Relaxed surfaces of Bi3NbO7 (P-1)

Miller indices refer to the conventional cell with roughly a = 6.7 Å, b = 7.0 Å, c = 7.6 Å, alpha = 73.1°, beta = 88.9°, gamma = 75.5°. A slab's termination, or an adsorbate's site, needn't be the most stable one. Unless it was free, the lattice is the bulk crystal's, which may come from another functional.

A (110) slab (18 Bi, 6 Nb and 42 O atoms), relaxed in r2SCAN with the first 28 atoms held:
66
Lattice="7.6401 0 0 -1.8921 8.1364 0 0 0 30.6152" pbc="T T F"
O 0.516 4.972 11.75
O 3.555 5.015 11.691
Bi 6.002 5.963 12.664
Bi 2.02 6.212 12.676
O -0.134 7.204 13.591
O 4.468 7.16 13.65
Bi 4.054 3.122 13.979
O 5.58 1.611 14.222
O 2.517 1.633 14.26
Bi 0.27 2.94 14.277
O 1.85 4.613 14.289
O 6.224 4.424 14.545
O 2.155 7.455 15.192
Nb 0.255 8.117 15.308
Nb 4.075 8.117 15.308
O 0.247 0.643 15.423
O 3.819 3.674 16.07
O 0.552 3.485 16.326
Bi 2.132 5.158 16.339
O -0.114 6.465 16.355
O 4.462 6.487 16.393
Bi 5.988 4.976 16.636
O 2.536 0.894 17.024
O 5.574 0.938 16.966
Bi 0.382 1.886 17.939
Bi 4.04 2.135 17.951
O 1.886 3.126 18.866
O 6.487 3.082 18.924
Bi 5.931 2.03 7.597
O -0.271 3.246 8.331
O 4.389 3.061 8.405
Bi 1.995 7.195 8.653
O 1.804 0.408 8.912
O 3.456 5.681 9.035
Bi -1.523 6.864 9.013
O 5.991 0.562 9.12
O 0.433 5.785 9.06
O 2.04 3.374 9.956
Nb 4.005 4.136 10.022
Nb 0.241 3.981 10.054
O 5.862 4.745 10.147
O 1.891 7.753 10.69
Bi 2.059 1.14 10.869
O -1.535 7.543 10.996
O -0.277 2.427 11.056
O 4.284 2.419 11.137
Bi 5.811 0.912 11.288
Bi 4.231 7.185 19.327
O 5.758 5.679 19.478
O 3.937 0.555 19.619
O 2.679 5.671 19.559
Bi 0.343 6.958 19.746
O 0.511 0.345 19.925
O 4.181 3.353 20.468
Nb 6.038 3.962 20.593
Nb 2.161 4.117 20.561
O 0.362 4.724 20.659
O 4.051 7.536 21.496
Bi 3.925 1.234 21.603
O 1.969 2.313 21.556
O 6.586 2.417 21.58
O 0.598 7.69 21.703
Bi 0.407 0.903 21.963
O 5.653 5.037 22.21
O 2.674 4.852 22.284
Bi 4.111 6.068 23.018

A (10-1) slab (18 Bi, 6 Nb and 42 O atoms), relaxed in r2SCAN with the first 22 atoms held:
66
Lattice="6.9661 0 0 3.8696 9.4685 0 0 0 29.2068" pbc="T T F"
O 6.967 5.21 12.361
Nb 8.621 4.106 12.475
O 3.308 3.002 12.589
Bi 3.946 0.999 13.075
O 6.932 0.651 13.263
O 7.52 7.935 13.546
O 2.532 5.414 13.679
Bi 9.91 7.528 13.831
O 7.77 3.244 14.086
O 5.052 6.739 14.181
Bi 5.564 4.51 14.433
O 2.435 0.876 14.615
Nb 7.513 1.425 14.96
O 5.625 1.973 15.305
Bi 6.366 7.808 15.488
O 6.878 5.58 15.739
O 4.16 9.075 15.835
Bi 2.02 4.791 16.089
O 9.398 6.904 16.241
O 4.41 4.383 16.375
O 1.128 2.199 16.658
Bi 4.114 1.851 16.846
O 6.743 0.767 6.423
O 5.654 8.17 7.234
Nb 4.342 9.348 7.733
Bi 6.521 6.302 8.28
O 8.875 5.82 8.359
O 1.466 1.074 8.875
O 9.927 8.539 8.888
Bi 1.558 3.577 9.055
O 6.366 4.227 9.116
O 3.674 2.785 9.263
Bi 3.744 0.62 9.423
O 4.594 6.342 9.58
Nb 2.776 6.78 9.801
O 7.487 7.265 10.003
Bi 4.972 3.727 10.639
O 2.372 4.893 10.749
O 5.319 1.518 10.782
Bi 0.331 0.66 11.179
O 7.817 2.769 11.156
O 2.813 0.283 11.354
O 9.856 7.525 11.56
Bi 6.339 7.219 11.89
O 8.705 9.333 17.228
O 5.005 7.082 17.46
Nb 10.238 8.186 17.474
Bi 5.68 5.079 17.994
O 8.877 4.83 18.224
O 5.232 2.602 18.503
O 4.192 9.464 18.781
Bi 7.761 2.194 18.981
O 2.797 1.249 19.095
O 9.491 7.461 19.111
Bi 6.936 8.463 19.351
O 4.406 5.103 19.72
Nb 9.101 5.401 20.081
O 7.289 6.009 20.257
Bi 4.336 2.177 20.462
O 2.031 3.705 20.7
O 6.461 1.63 20.806
Bi 10.307 8.884 20.824
O 8.139 9.435 20.775
O 5.518 7.951 20.906
Bi 5.267 5.951 21.477
O 3.1 6.321 21.533

A (010) slab (12 Bi, 4 Nb and 28 O atoms), relaxed in r2SCAN with the first 19 atoms held:
44
Lattice="6.6564 0 0 -0.1463 7.6387 0 0 0 27.6714" pbc="T T F"
O 2.045 7.561 11.43
O 6.425 1.404 11.632
Bi 5.029 3.825 11.79
Nb 1.658 1.833 11.885
Nb 1.585 5.652 11.885
Bi 4.798 7.479 11.98
O 3.548 2.261 12.137
O 3.51 5.3 12.208
O 1.126 3.743 12.339
O 1.532 1.443 13.838
O 1.401 6.018 13.833
O 5.328 4.001 14.041
O 5.353 7.268 14.347
Bi 0.634 3.757 14.859
Bi 4.216 1.775 15.034
Bi 0.686 7.542 15.184
Bi 4.268 5.56 15.359
O 6.205 2.049 15.871
O 6.23 5.316 16.177
O 3.625 5.911 7.588
O 0.012 3.638 7.73
O 3.83 1.589 7.942
Bi 5.511 5.622 8.446
Bi 2.264 3.721 8.473
Bi 5.691 2.1 8.807
Bi 2.674 7.476 8.792
O 4.587 3.921 9.411
O 4.505 7.18 9.779
O 1.733 2.284 9.946
O 1.788 5.234 9.925
O 6.316 5.989 11.553
O 3.3 0.182 16.226
O 3.428 3.351 16.151
O 3.83 5.573 17.698
O 1.221 3.867 17.758
Bi 6.602 1.846 18.129
Nb 3.168 7.574 18.071
O 1.443 6.871 18.315
O 5.215 0.147 18.45
Nb 3.165 3.73 18.361
Bi 6.406 5.377 18.369
O 2.877 1.711 18.547
O 5.186 3.303 18.542
O 2.838 4.308 19.956

A (001) slab (24 Bi, 8 Nb and 56 O atoms), relaxed in r2SCAN with the first 38 atoms held:
88
Lattice="6.6564 0 0 3.4632 13.4949 0 0 0 29.3801" pbc="T T F"
O 4.878 1.837 11.671
O 6.61 8.584 11.671
Nb 6.803 2.249 11.912
Nb 8.534 8.997 11.912
O 2.071 2.661 12.154
O 3.802 9.409 12.154
O 0.331 0.495 12.836
Bi 5.851 5.649 12.848
O 2.063 7.242 12.836
Bi 7.583 12.397 12.848
O 3.889 4.796 12.855
O 5.621 11.543 12.855
O 6.343 3.246 13.603
O 8.075 9.993 13.603
Bi 3.59 2.696 13.687
Bi 5.322 9.444 13.687
O 3.035 0.372 14.182
O 4.766 7.12 14.182
Bi 2.777 6.4 14.69
Bi 4.509 13.148 14.69
O 2.109 3.489 15.078
O 3.841 10.237 15.078
O 6.749 5.356 15.359
O 8.481 12.103 15.359
Nb 6.876 3.374 15.562
Nb 8.607 10.121 15.562
O 7.003 1.392 15.766
O 8.734 8.14 15.766
O 4.986 3.259 16.047
O 6.718 10.006 16.047
Bi 4.318 0.348 16.435
Bi 6.05 7.095 16.435
O 4.061 6.376 16.943
O 5.792 13.123 16.943
Bi 3.505 4.051 17.438
Bi 5.237 10.799 17.438
O 7.408 3.502 17.522
O 9.14 10.249 17.522
O 2.19 7.054 7.04
O 6.643 0.215 7.507
O 6.943 3.694 7.48
Bi 2.298 4.367 7.584
O 2.208 2.175 7.997
O 8.004 9.596 8.227
Nb 6.976 1.71 8.315
Nb 8.011 7.713 8.448
O 6.139 7.47 8.594
O 5.241 2.444 8.81
Bi 5.788 4.772 9.073
O 7.967 5.625 9.064
Bi 7.555 11.423 9.107
O 3.411 4.136 9.645
O 5.618 10.835 9.664
Bi 3.464 1.936 10.01
O 0.691 1.224 10.199
O 2.338 7.899 10.218
Bi 4.99 8.503 10.16
O 6.56 3.973 10.933
O 8.38 10.71 10.923
O 4.722 6.426 10.985
Bi 4.659 12.314 10.987
O 6.609 13.083 10.959
Bi 2.637 5.577 11.093
Bi 1.217 1.213 18.149
O 3.239 1.917 18.215
O 6.881 6.172 18.206
O 4.978 8.707 18.283
O 8.508 13.068 18.293
Bi 3.017 7.815 18.422
O 4.975 4.104 19.094
O 6.644 10.849 19.096
Nb 7.085 4.621 19.308
Nb 8.792 11.078 19.363
O 2.297 4.938 19.558
O 3.974 11.6 19.579
Bi 4.431 0.855 19.966
O 7.253 2.706 20.098
O 4.179 6.972 20.082
Bi 6.089 7.97 20.107
O 8.834 9.428 20.092
O 2.287 0.42 20.248
O 8.054 12.253 20.78
Bi 4.088 4.912 20.865
O 6.436 5.403 20.871
Bi 5.681 11.417 20.946
O 5.414 9.403 21.411
O 3.409 2.689 21.497
Bi 1.593 1.844 21.682
